Relaxed structures from a DFT study of an O vacancy near the interface of amorphous HfO2 on amorphous In2O3

They can include metastable forms and reference structures, such as a clean host or a free molecule. Learned potentials proposed many of the starting structures, and made any amorphous part.

A reaction's end (H2Hf40In52O157, charge +2), relaxed in r2SCAN:
251
Lattice="11 0 0 0 11 0 0 0 26.2338" pbc="T T T"
Hf 7.567 8.163 0.008
O 0.049 9.593 0.094
O 1.541 1.066 0.213
O 9.489 7.161 0.171
Hf 5.447 5.495 0.258
O 5.807 9.517 0.285
In 9.528 0.026 0.452
O 3.765 6.482 0.528
O 10.872 4.59 0.55
O 7.589 0.882 0.679
In 1.714 5.728 0.825
O 2.671 3.729 0.953
O 2.892 9.837 1.04
In 0.736 2.819 1.229
In 5.659 0.378 1.414
In 4.241 8.293 1.448
O 6.411 7.276 1.543
O 8.617 9.307 1.539
O 3.808 1.353 1.634
O 9.944 1.751 1.706
In 10.738 8.426 1.933
In 7.991 2.824 2.015
O 5.513 4.675 2.047
O 1.586 7.474 2.134
In 2.202 0.191 2.475
O 6.128 2.076 2.632
In 4.196 3.132 2.693
O 8.249 4.737 2.913
O 1.095 4.974 2.904
O 0.255 10.262 3.09
O 1.367 2.015 3.153
In 7.46 9.16 3.246
O 5.619 10.189 3.222
In 6.503 5.941 3.379
O 4.255 7.53 3.426
In 10.134 5.358 3.513
O 9.972 7.479 3.662
In 10.333 1.367 3.801
In 2.356 6.535 3.862
O 8.314 1.979 4.017
O 3.511 4.531 4.184
O 7.151 7.569 4.439
In 6.376 0.959 4.534
O 2.722 10.599 4.488
O 4.384 2.011 4.633
O 10.445 3.428 4.566
In 1.57 3.65 4.607
In 4.272 9.074 4.878
O 7.927 10.406 4.862
In 0.846 9.669 5.099
O 6.455 4.999 5.363
O 2.262 8.111 5.353
In 8.37 3.568 5.465
O 9.288 5.501 5.607
O 1.322 5.612 5.605
In 8.954 7.536 5.592
O 10.714 0.515 5.662
In 4.822 3.733 5.79
In 3.242 0.909 6.122
O 6.767 2.365 6.183
O 5.132 10.698 6.16
O 1.844 2.576 6.381
O 10.364 8.905 6.439
O 4.649 7.911 6.649
In 8.997 10.57 6.614
In 10.792 5.013 7.015
In 2.668 6.75 7.04
In 6.063 6.326 7.102
O 4.222 5.2 7.244
O 7.601 7.871 7.153
O 4.247 2.358 7.447
O 9.686 3.153 7.373
In 0.348 1.608 7.497
O 1.895 10.9 7.55
In 6.037 1.369 7.841
In 5.749 9.327 7.875
O 7.429 10.755 8.061
O 1.6 5.043 8.168
O 10.101 6.496 8.321
O 10.138 0.115 8.36
In 2.996 3.619 8.532
O 7.309 5.146 8.585
O 1.71 7.718 8.608
In 0.358 9.267 8.56
O 4.725 10.958 8.986
In 8.271 7.18 9.082
O 5.985 7.645 9.113
O 1.528 2.163 9.342
In 8.717 3.509 9.305
In 2.669 0.329 9.556
O 6.656 2.382 9.578
In 0.71 6.08 9.734
O 9.562 8.868 9.693
O 10.458 4.372 9.982
In 8.65 10.82 9.968
O 4.06 4.149 10.206
In 6.049 4.489 10.161
O 1.34 9.997 10.424
O 9.345 1.821 10.615
In 5.6 0.82 10.826
O 6.685 10.005 10.86
In 0.366 2.886 11.075
O 7.921 7.309 11.197
In 5.684 7.996 11.161
O 3.613 1.064 11.321
O 7.838 4.278 11.3
O 3.575 7.431 11.262
O 0.465 7.166 11.478
O 1.663 4.729 11.564
O 5.726 5.886 11.744
In 9.686 8.284 11.811
In 2.005 8.623 11.835
In 3.648 5.41 11.949
O 9.046 10.312 12.042
In 8.282 2.597 12.406
O 6.711 1.222 12.496
O 0.972 1.621 12.767
In 7.657 5.871 12.753
O 10.229 3.686 12.885
In 3.072 2.172 12.987
In 0.223 5.524 12.973
O 4.392 3.705 13.158
O 5.816 8.672 13.195
In 7.176 10.269 13.166
In 10.473 0.022 13.335
O 0.205 9.081 13.318
O 9.495 6.804 13.423
O 3.104 9.084 13.562
O 9.244 1.588 14.019
O 7.176 3.511 14.182
O 3.939 6.106 14.191
O 1.537 4.018 14.304
O 3.632 1.02 14.623
Hf 0.108 2.699 14.608
O 6.663 6.041 14.595
O 8.719 9.331 14.636
Hf 4.511 8.109 14.698
Hf 5.368 4.326 14.812
O 0.754 6.474 14.8
In 2.216 10.446 14.815
O 6.857 0.369 15.141
Hf 10.425 8.058 15.112
O 0.492 0.597 15.168
Hf 2.417 5.549 15.542
Hf 7.893 2.212 15.596
O 9.647 3.649 15.67
O 1.184 8.87 15.748
O 6.154 8.472 15.848
O 3.55 3.869 15.987
O 3.82 9.776 16.125
Hf 4.905 0.63 16.205
O 5.85 2.622 16.262
O 9.14 6.54 16.271
O 3.351 7.21 16.39
Hf 8.061 10.07 16.432
Hf 7.074 6.852 16.458
O 9.116 0.833 16.578
O 0.863 2.498 16.688
O 5.633 5.363 16.731
O 10.002 9.324 16.873
Hf 9.301 4.769 17.262
Hf 0.041 0.789 17.375
Hf 2.281 8.576 17.385
O 7.975 3.249 17.476
O 1.811 5.145 17.465
O 6.262 10.773 17.501
O 3.645 1.139 17.679
Hf 2.568 3.157 17.674
O 7.782 8.389 17.765
O 1.461 10.445 17.928
Hf 6.186 3.997 18.019
O 0.662 7.494 18.134
O 7.559 5.634 18.292
O 4.386 3.366 18.64
O 10.547 4.532 18.776
Hf 9.922 8.627 18.817
O 8.562 10.378 18.791
O 10.083 1.585 19.036
O 1.545 1.721 19.087
Hf 6.652 9.665 19.072
Hf 1.034 5.796 19.331
O 3.046 8.945 19.331
Hf 2.88 0.12 19.363
H 3.463 6.452 19.36
O 5.783 7.904 19.457
O 2.134 4.023 19.665
O 8.989 7.228 19.904
O 4.924 10.505 19.967
Hf 0.196 2.951 20.138
H 3.355 6.206 20.069
O 6.048 4.477 20.159
Hf 7.05 6.462 20.26
O 10.535 9.884 20.277
Hf 8.972 0.553 20.43
O 7.146 1.673 20.558
Hf 4.124 3.48 20.618
O 0.468 7.362 20.633
O 3.664 1.509 20.932
Hf 4.333 8.512 21.015
O 7.278 10.171 21.041
O 0.205 4.905 21.175
O 9.502 2.506 21.31
O 8.35 5.159 21.309
O 1.997 10.633 21.292
Hf 5.698 0.607 21.607
Hf 7.41 3.435 21.746
O 5.448 6.926 21.677
Hf 9.829 6.533 21.845
Hf 0.875 8.995 21.751
O 3.24 4.658 21.93
O 0.998 2.511 21.985
O 7.792 7.637 22.014
O 2.742 7.904 22.087
O 5.388 2.679 22.183
O 9.314 0.139 22.393
O 4.767 9.893 22.45
O 10.033 8.529 22.644
Hf 2.3 1.097 22.758
Hf 1.241 4.471 23.029
Hf 8.141 9.535 22.95
O 6.384 4.71 23.091
O 0.54 6.439 23.234
Hf 10.103 1.858 23.326
O 8.089 2.713 23.448
Hf 6.644 6.652 23.445
O 6.702 0.23 23.484
Hf 4.39 4.366 23.648
O 0.714 0.638 23.824
O 2.913 2.798 23.82
O 9.042 6.351 23.857
O 1.204 9.007 23.862
O 10.67 3.733 24.029
Hf 2.657 7.264 24.126
O 4.701 6.348 24.201
O 6.572 8.614 24.218
O 3.291 0.247 24.331
O 2.532 5.214 24.398
Hf 5.112 10.146 24.576
Hf 10.514 7.889 24.714
O 8.868 9.272 24.892
O 9.226 1.203 25.013
O 3.577 8.834 25.004
Hf 7.278 1.894 25.128
O 5.362 1.058 25.535
O 5.009 3.774 25.492
In 9.304 4.957 25.481
O 7.042 6.298 25.499
Hf 1.859 10.207 25.497
O 1.24 7.232 25.63
In 3.428 2.162 25.861
O 7.847 3.576 26.186

A reaction's end (H2Hf40In52O157, charge +2), relaxed in HSE06:
251
Lattice="11 0 0 0 11 0 0 0 26.2338" pbc="T T T"
O 10.849 9.459 0.008
O 9.53 7.143 0.314
Hf 7.729 8.081 0.3
O 5.774 9.424 0.278
O 0.001 4.487 0.353
Hf 5.503 5.513 0.38
O 1.024 0.817 0.559
O 3.804 6.449 0.555
In 9.822 0.207 0.656
O 7.73 0.775 0.714
In 1.735 5.666 0.709
O 2.712 3.644 0.978
O 2.736 9.7 1.1
In 5.731 0.322 1.402
In 0.749 2.863 1.4
In 4.218 8.296 1.424
O 3.785 1.262 1.609
O 6.439 7.13 1.625
O 8.634 9.299 1.724
O 9.876 1.944 1.915
In 10.715 8.333 1.948
In 7.94 2.887 2.054
O 5.565 4.61 2.132
O 1.507 7.277 2.105
In 2.102 0.155 2.464
O 6.128 2.014 2.6
In 4.201 3.065 2.7
O 0.998 4.771 2.842
O 8.304 4.79 2.87
O 0.207 10.168 3.064
O 1.343 1.964 3.271
O 5.631 10.223 3.255
In 6.589 5.912 3.444
O 4.185 7.605 3.4
In 7.466 9.249 3.402
In 10.149 5.332 3.61
In 2.349 6.495 3.823
O 10.085 7.436 3.778
In 10.263 1.498 3.954
O 8.235 2.118 4.126
O 3.484 4.528 4.15
O 7.224 7.572 4.456
O 2.649 10.606 4.516
In 6.334 1.014 4.578
O 4.37 2.045 4.646
In 1.587 3.629 4.625
O 10.459 3.465 4.781
In 4.189 9.101 4.876
O 7.89 10.531 4.946
In 0.769 9.622 5.043
O 2.212 8.089 5.314
O 6.417 5.023 5.409
O 1.297 5.606 5.545
In 8.291 3.591 5.627
O 9.215 5.484 5.647
O 10.685 0.496 5.69
In 8.983 7.512 5.658
In 4.781 3.764 5.81
In 3.196 0.914 6.138
O 5.057 10.719 6.17
O 6.675 2.403 6.257
O 1.813 2.564 6.399
O 10.34 8.933 6.46
O 4.613 7.956 6.639
In 8.974 10.57 6.677
In 10.78 4.956 6.961
In 2.619 6.772 6.999
In 6.009 6.378 7.14
O 4.171 5.252 7.212
O 7.582 7.88 7.154
In 0.333 1.611 7.524
O 4.194 2.392 7.458
O 9.643 3.153 7.451
O 1.875 10.943 7.625
In 5.978 1.409 7.911
In 5.689 9.381 7.877
O 1.553 5.046 8.126
O 7.383 10.79 8.077
O 10.043 6.439 8.255
O 10.11 0.147 8.388
In 2.962 3.656 8.546
O 1.648 7.726 8.548
O 7.273 5.164 8.606
In 0.391 9.348 8.573
O 4.695 10.996 9.025
In 8.263 7.202 9.053
O 5.951 7.702 9.089
O 1.502 2.208 9.356
In 8.718 3.557 9.366
In 2.663 0.4 9.613
O 6.606 2.394 9.639
In 0.646 6.118 9.656
O 9.573 8.888 9.654
In 8.615 10.835 9.979
O 10.439 4.429 10.057
O 4.049 4.239 10.16
In 6.038 4.489 10.177
O 1.375 10.011 10.424
O 9.322 1.851 10.625
In 5.58 0.838 10.893
O 6.671 10.035 10.85
In 0.369 2.92 11.086
O 7.935 7.338 11.148
In 5.672 8.03 11.137
O 7.817 4.276 11.331
O 3.578 7.458 11.252
O 3.608 1.169 11.351
O 0.469 7.17 11.417
O 1.689 4.731 11.57
O 5.736 5.932 11.699
In 9.7 8.302 11.757
In 1.999 8.62 11.824
In 3.66 5.444 11.93
O 9.048 10.316 12.025
In 8.281 2.595 12.43
O 6.742 1.191 12.528
O 0.969 1.618 12.724
In 7.658 5.918 12.698
O 10.247 3.705 12.894
In 0.227 5.539 12.904
In 3.054 2.273 13.041
O 4.463 3.734 13.106
O 5.824 8.69 13.168
O 0.179 9.077 13.243
In 7.204 10.252 13.179
In 10.498 0.027 13.294
O 9.5 6.814 13.361
O 3.102 9.118 13.519
O 9.272 1.573 14.007
O 3.962 6.119 14.147
O 7.204 3.451 14.201
O 1.644 3.939 14.232
O 6.709 6 14.546
O 3.658 1.059 14.623
Hf 0.141 2.698 14.567
O 8.697 9.299 14.623
O 0.761 6.424 14.744
Hf 4.509 8.125 14.669
Hf 5.423 4.31 14.783
In 2.245 10.49 14.769
Hf 10.392 8.021 15.048
O 0.517 0.613 15.12
O 6.878 0.332 15.188
Hf 2.449 5.525 15.482
Hf 7.949 2.178 15.611
O 1.134 8.903 15.633
O 9.695 3.602 15.677
O 6.164 8.411 15.824
O 3.621 3.882 15.941
O 3.826 9.777 16.053
Hf 4.933 0.611 16.197
O 9.173 6.475 16.235
O 5.913 2.583 16.286
O 3.312 7.233 16.29
Hf 7.121 6.806 16.418
Hf 8.066 10.023 16.45
O 9.153 0.765 16.575
O 0.943 2.535 16.612
O 5.721 5.326 16.701
O 9.953 9.168 16.832
Hf 0.087 0.877 17.348
Hf 9.397 4.731 17.279
Hf 2.189 8.566 17.256
O 1.884 5.146 17.424
O 8.062 3.207 17.48
Hf 2.628 3.193 17.64
O 6.215 10.687 17.553
O 3.684 1.122 17.671
O 7.767 8.327 17.783
O 1.411 10.471 17.844
Hf 6.265 3.949 17.986
O 0.666 7.471 18.119
O 7.646 5.582 18.269
O 4.454 3.379 18.58
O 10.683 4.505 18.758
Hf 9.919 8.576 18.792
O 8.547 10.326 18.781
O 10.113 1.573 19.034
O 1.553 1.75 18.981
O 2.981 9.039 19.103
Hf 6.654 9.576 19.096
Hf 2.847 0.156 19.325
Hf 1.226 5.841 19.358
O 5.842 7.767 19.45
O 2.252 4.006 19.652
H 3.148 6.615 19.683
O 9.041 7.166 19.908
Hf 0.267 2.943 20.138
O 6.138 4.412 20.124
Hf 7.17 6.317 20.222
O 4.877 10.216 20.176
O 10.505 9.848 20.256
Hf 9.006 0.528 20.412
Hf 4.09 8.223 20.539
O 7.222 1.697 20.599
Hf 4.179 3.492 20.55
O 0.506 7.376 20.649
O 3.804 1.527 20.711
O 7.268 10.167 21.022
O 0.325 4.872 21.161
O 8.482 5.037 21.247
O 1.931 10.696 21.209
O 9.644 2.4 21.347
O 5.281 6.692 21.526
Hf 5.702 0.617 21.612
H 4.61 6.004 21.691
Hf 0.818 9.052 21.749
Hf 7.466 3.403 21.814
Hf 9.919 6.447 21.847
O 1.212 2.449 21.922
O 3.386 4.725 21.929
O 7.725 7.468 21.994
O 2.795 8.069 22.047
O 5.424 2.706 22.192
O 9.345 0.041 22.376
O 9.979 8.43 22.639
Hf 2.5 1.005 22.818
O 4.251 10.87 22.771
Hf 8.054 9.477 22.876
Hf 1.376 4.378 22.984
O 6.425 4.797 23.046
O 0.681 6.39 23.171
Hf 10.23 1.702 23.297
O 6.787 0.24 23.47
O 8.218 2.728 23.512
Hf 6.508 6.766 23.505
O 6.107 8.791 23.565
Hf 4.464 4.322 23.673
O 0.835 0.541 23.791
O 3.027 2.776 23.782
O 1.114 8.959 23.847
O 10.81 3.582 23.936
O 9.236 6.183 23.909
O 4.598 6.379 24.05
Hf 2.597 7.245 24.037
O 2.557 5.162 24.422
Hf 5.004 10.225 24.581
Hf 10.454 7.796 24.722
O 8.504 8.873 24.785
O 3.135 0.415 24.883
O 3.475 8.88 24.923
O 9.371 1.043 25.008
Hf 7.446 1.708 25.125
In 9.437 4.612 25.277
O 5.036 3.843 25.547
O 6.921 6.473 25.464
O 5.498 1.068 25.568
O 1.242 7.224 25.601
Hf 1.744 10.098 25.557
In 3.571 2.208 25.899
O 7.915 3.475 26.166

A reaction's end (H2Hf40In52O157, charge +2), relaxed in HSE06:
251
Lattice="11 0 0 0 11 0 0 0 26.2338" pbc="T T T"
Hf 7.562 8.128 0.027
O 0.036 9.591 0.114
O 1.553 1.082 0.194
O 9.465 7.136 0.175
Hf 5.43 5.508 0.277
O 5.768 9.496 0.31
In 9.507 0.003 0.46
O 10.88 4.555 0.546
O 3.738 6.472 0.54
O 7.58 0.851 0.676
In 1.696 5.708 0.839
O 2.661 3.719 0.963
O 2.856 9.855 1.046
In 0.734 2.791 1.214
In 5.651 0.373 1.418
In 4.178 8.294 1.423
O 6.388 7.221 1.52
O 8.603 9.284 1.562
O 3.809 1.357 1.652
O 9.941 1.719 1.714
In 8.004 2.809 2.01
In 10.742 8.433 1.954
O 5.516 4.674 2.062
O 1.568 7.461 2.12
In 2.203 0.197 2.492
O 6.145 2.072 2.62
In 4.213 3.135 2.696
O 8.292 4.735 2.855
O 1.095 4.99 2.92
O 1.352 2.015 3.144
O 0.266 10.254 3.109
O 5.639 10.235 3.244
In 7.452 9.203 3.271
In 6.58 5.912 3.354
O 4.191 7.617 3.41
In 10.142 5.346 3.52
O 10.02 7.457 3.677
In 10.338 1.385 3.812
In 2.337 6.562 3.861
O 8.326 2.012 4.023
O 3.504 4.529 4.176
O 7.206 7.557 4.383
In 6.385 0.989 4.533
O 2.709 10.624 4.507
O 4.41 2.038 4.64
O 10.462 3.432 4.58
In 1.578 3.659 4.598
In 4.244 9.103 4.887
O 7.923 10.438 4.875
In 0.839 9.682 5.107
O 6.46 5.01 5.354
O 2.245 8.123 5.362
In 8.396 3.555 5.501
O 9.295 5.488 5.603
O 1.339 5.616 5.614
In 8.971 7.523 5.578
O 10.704 0.521 5.664
In 4.82 3.768 5.778
In 3.253 0.938 6.122
O 6.786 2.368 6.188
O 5.113 10.715 6.163
O 1.838 2.57 6.359
O 10.351 8.915 6.427
O 4.657 7.941 6.642
In 9 10.571 6.618
In 10.807 5.02 7.008
In 2.663 6.762 7.035
In 6.061 6.347 7.093
O 7.614 7.839 7.127
O 4.224 5.239 7.222
O 4.255 2.401 7.435
O 9.705 3.17 7.392
In 0.362 1.608 7.496
O 1.909 10.931 7.56
In 6.038 1.392 7.837
In 5.74 9.358 7.869
O 7.429 10.768 8.048
O 1.601 5.044 8.176
O 10.086 6.463 8.326
O 10.147 0.118 8.355
In 3.002 3.636 8.538
O 7.303 5.155 8.6
O 1.677 7.714 8.58
In 0.372 9.291 8.572
O 4.734 10.986 8.973
In 8.272 7.193 9.064
O 6.002 7.691 9.1
O 1.54 2.178 9.346
In 8.732 3.529 9.321
In 2.684 0.351 9.554
O 6.651 2.389 9.574
In 0.693 6.084 9.726
O 9.575 8.875 9.682
O 10.462 4.376 10.01
In 8.656 10.82 9.966
O 4.073 4.181 10.187
In 6.059 4.488 10.162
O 1.391 9.991 10.407
O 9.338 1.828 10.608
In 5.626 0.819 10.813
O 6.702 10.014 10.838
In 0.379 2.901 11.085
In 5.691 7.999 11.147
O 7.936 7.314 11.176
O 3.647 1.075 11.302
O 7.831 4.27 11.316
O 3.588 7.435 11.27
O 0.472 7.176 11.464
O 1.668 4.747 11.573
O 5.734 5.894 11.724
In 9.695 8.285 11.799
In 2.014 8.617 11.825
In 3.656 5.413 11.937
O 9.057 10.306 12.037
In 8.286 2.591 12.409
O 6.734 1.203 12.48
In 7.661 5.886 12.728
O 0.993 1.634 12.76
O 10.237 3.688 12.885
In 3.101 2.139 12.977
In 0.23 5.527 12.972
O 4.366 3.708 13.151
O 5.805 8.693 13.17
In 7.184 10.263 13.157
In 10.469 0.019 13.342
O 0.197 9.088 13.31
O 9.501 6.802 13.397
O 3.087 9.1 13.548
O 9.253 1.584 14.012
O 7.157 3.461 14.182
O 3.944 6.109 14.188
O 1.512 4.043 14.324
O 3.635 1.01 14.622
Hf 0.109 2.702 14.6
O 6.689 5.998 14.573
O 8.716 9.326 14.628
Hf 4.494 8.115 14.681
Hf 5.37 4.314 14.8
O 0.762 6.492 14.782
In 2.216 10.445 14.819
O 6.86 0.356 15.143
Hf 10.424 8.056 15.097
O 0.502 0.6 15.156
Hf 2.418 5.549 15.536
Hf 7.895 2.196 15.598
O 9.636 3.622 15.676
O 1.172 8.885 15.749
O 6.144 8.437 15.813
O 3.551 3.874 15.984
O 3.817 9.773 16.112
Hf 4.908 0.62 16.209
O 5.848 2.606 16.27
O 9.133 6.512 16.264
Hf 7.074 6.832 16.438
O 3.336 7.224 16.37
Hf 8.061 10.053 16.429
O 9.124 0.809 16.576
O 0.866 2.497 16.683
O 5.642 5.345 16.707
O 9.98 9.273 16.871
Hf 9.29 4.75 17.262
Hf 0.047 0.798 17.374
Hf 2.267 8.577 17.382
O 7.966 3.234 17.476
O 1.817 5.145 17.463
O 6.26 10.749 17.495
O 3.645 1.126 17.68
Hf 2.568 3.159 17.67
O 7.75 8.374 17.753
O 1.452 10.443 17.933
Hf 6.178 3.985 18.008
O 0.664 7.487 18.141
O 7.546 5.618 18.282
O 4.381 3.358 18.641
O 10.547 4.52 18.769
Hf 9.912 8.609 18.823
O 8.558 10.349 18.796
O 10.09 1.562 19.043
O 1.548 1.721 19.078
Hf 6.647 9.647 19.07
Hf 1.027 5.784 19.327
O 3.049 8.947 19.32
Hf 2.875 0.114 19.366
H 3.459 6.45 19.382
O 5.777 7.896 19.474
O 2.129 4.019 19.66
O 8.961 7.223 19.909
O 4.925 10.49 19.975
Hf 0.196 2.939 20.139
H 3.349 6.197 20.088
O 6.046 4.456 20.152
Hf 7.038 6.444 20.268
O 10.526 9.863 20.283
Hf 8.974 0.528 20.436
O 7.153 1.652 20.571
Hf 4.127 3.461 20.619
O 0.441 7.348 20.63
O 3.66 1.49 20.936
Hf 4.325 8.506 21.016
O 7.277 10.153 21.046
O 0.198 4.887 21.169
O 9.51 2.475 21.316
O 8.34 5.142 21.308
O 1.988 10.617 21.294
Hf 5.705 0.582 21.612
O 5.434 6.916 21.678
Hf 7.401 3.418 21.751
Hf 0.862 8.977 21.758
O 3.237 4.625 21.93
Hf 9.816 6.517 21.85
O 1.003 2.499 21.984
O 7.782 7.61 22.037
O 2.728 7.903 22.086
O 5.391 2.656 22.17
O 9.307 0.114 22.399
O 4.768 9.877 22.456
O 10.02 8.504 22.651
Hf 2.305 1.087 22.756
Hf 1.233 4.455 23.017
Hf 8.132 9.514 22.964
O 6.363 4.699 23.081
O 0.546 6.428 23.214
Hf 10.098 1.835 23.329
O 8.083 2.688 23.448
O 6.693 0.205 23.497
Hf 6.611 6.64 23.454
Hf 4.375 4.354 23.661
O 0.718 0.622 23.819
O 2.925 2.774 23.832
O 9.068 6.316 23.872
O 1.181 8.984 23.875
O 10.67 3.709 24.022
Hf 2.628 7.252 24.129
O 4.68 6.34 24.207
O 6.559 8.6 24.234
O 3.286 0.222 24.322
O 2.524 5.2 24.376
Hf 5.095 10.124 24.588
Hf 10.494 7.855 24.719
O 8.855 9.235 24.898
O 9.221 1.168 25.013
O 3.543 8.823 25.021
Hf 7.281 1.863 25.127
O 5.351 1.044 25.543
O 5.001 3.778 25.505
In 9.315 4.923 25.484
O 7.025 6.278 25.487
Hf 1.837 10.216 25.49
O 1.211 7.182 25.625
In 3.432 2.165 25.876
O 7.875 3.538 26.182
